Relaxed point defects in SnGe2Si (I-42d)

Each is one defect in a periodic cell, named by the atoms that it adds and removes. Nearby atoms may have rearranged, and its site needn't be the most stable one. Unless it was free, the lattice is the bulk crystal's, which may come from another functional.

Al in place of one Si atom (AlGe48Si23Sn24, charge -1), relaxed in r2SCAN:
96
Lattice="-8.7557 -8.7557 -5.7879 8.7557 -8.7557 -5.7879 5.8371 -5.8371 11.5759" pbc="T T T"
Sn -0.004 -17.504 -11.565
Ge 1.657 -16.056 -10.117
Sn -0.027 -14.6 -8.686
Ge 1.489 -18.779 -7.269
Ge 1.454 -12.96 -7.234
Ge -4.387 -12.935 -7.237
Sn 2.921 -14.592 -5.757
Si -0.004 -11.691 -5.787
Si 5.847 -11.661 -5.781
Sn 2.899 -8.78 -5.786
Ge -4.55 -10.22 -4.373
Ge 4.546 -7.302 -4.371
Ge 4.555 -18.972 -4.341
Ge 1.263 -16.018 -4.312
Ge -1.268 -13.148 -4.341
Ge 4.585 -13.122 -4.346
Ge 1.257 -10.239 -4.334
Ge 7.103 -10.207 -4.329
Ge -1.271 -7.305 -4.337
Sn 2.915 -17.486 -2.893
Si 0.021 -14.573 -2.869
Si 5.842 -14.584 -2.89
Sn -2.922 -11.687 -2.897
Sn 2.923 -11.682 -2.88
Sn 8.781 -11.676 -2.901
Si -5.813 -8.787 -2.917
Si -0.005 -8.77 -2.892
Si 5.812 -8.73 -2.912
Sn -2.929 -5.848 -2.887
Sn 2.914 -5.84 -2.898
Ge -1.455 -15.867 -1.46
Ge 7.299 -13.315 -1.451
Ge 1.457 -7.504 -1.456
Ge 7.26 -7.491 -1.476
Ge 4.372 -21.695 -1.446
Ge 4.386 -15.852 -1.442
Ge 1.451 -13.311 -1.418
Ge -1.471 -10.026 -1.444
Ge 4.387 -10.021 -1.446
Ge -4.396 -7.498 -1.446
Ge -1.466 -4.186 -1.446
Sn 5.841 -17.502 0
Si 2.909 -14.601 0.006
Si 8.754 -14.584 0.001
Sn -0.005 -11.66 0.022
Sn 5.833 -11.68 0.027
Si -2.931 -8.758 0.003
Si 2.923 -8.756 -0.001
Al 8.754 -8.758 0.001
Sn 0 -5.849 -0.01
Sn 5.831 -5.839 -0.022
Si 2.909 -2.918 -0.01
Ge 4.184 -18.968 1.427
Ge 1.647 -16.062 1.447
Ge 7.5 -16.052 1.447
Ge -1.664 -13.135 1.448
Ge 4.165 -13.142 1.442
Ge 10.013 -13.121 1.444
Ge -1.66 -7.297 1.444
Ge 4.191 -7.302 1.446
Ge 1.652 -4.393 1.431
Ge 7.485 -10.252 1.476
Ge 1.654 -10.202 1.454
Si 2.918 -17.52 2.89
Si 8.747 -17.52 2.905
Sn -0.007 -14.598 2.893
Sn 5.832 -14.596 2.884
Sn 11.665 -14.589 2.889
Si -2.928 -11.672 2.895
Si 2.914 -11.674 2.898
Si 8.726 -11.699 2.919
Sn 5.835 -8.784 2.895
Sn -0.003 -8.75 2.9
Si 2.922 -5.845 2.892
Ge 4.387 -16.26 4.328
Ge 10.215 -16.255 4.338
Ge 1.454 -12.941 4.337
Ge -1.461 -10.413 4.34
Ge 10.21 -10.411 4.324
Ge 1.458 -7.098 4.346
Ge 4.381 -4.589 4.345
Ge 7.284 -12.965 4.36
Ge 4.362 -10.409 4.353
Sn 2.933 -14.599 5.767
Si -0.006 -11.682 5.792
Si 5.825 -11.681 5.795
Si 11.661 -11.671 5.778
Sn 2.908 -8.759 5.801
Sn 8.752 -8.765 5.785
Si 5.846 -5.851 5.782
Sn 2.918 -2.921 5.762
Ge 1.254 -10.22 7.241
Ge 7.093 -10.218 7.233
Ge 4.57 -7.295 7.235
Si 5.83 -8.759 8.685
Ge 7.281 -7.486 10.13
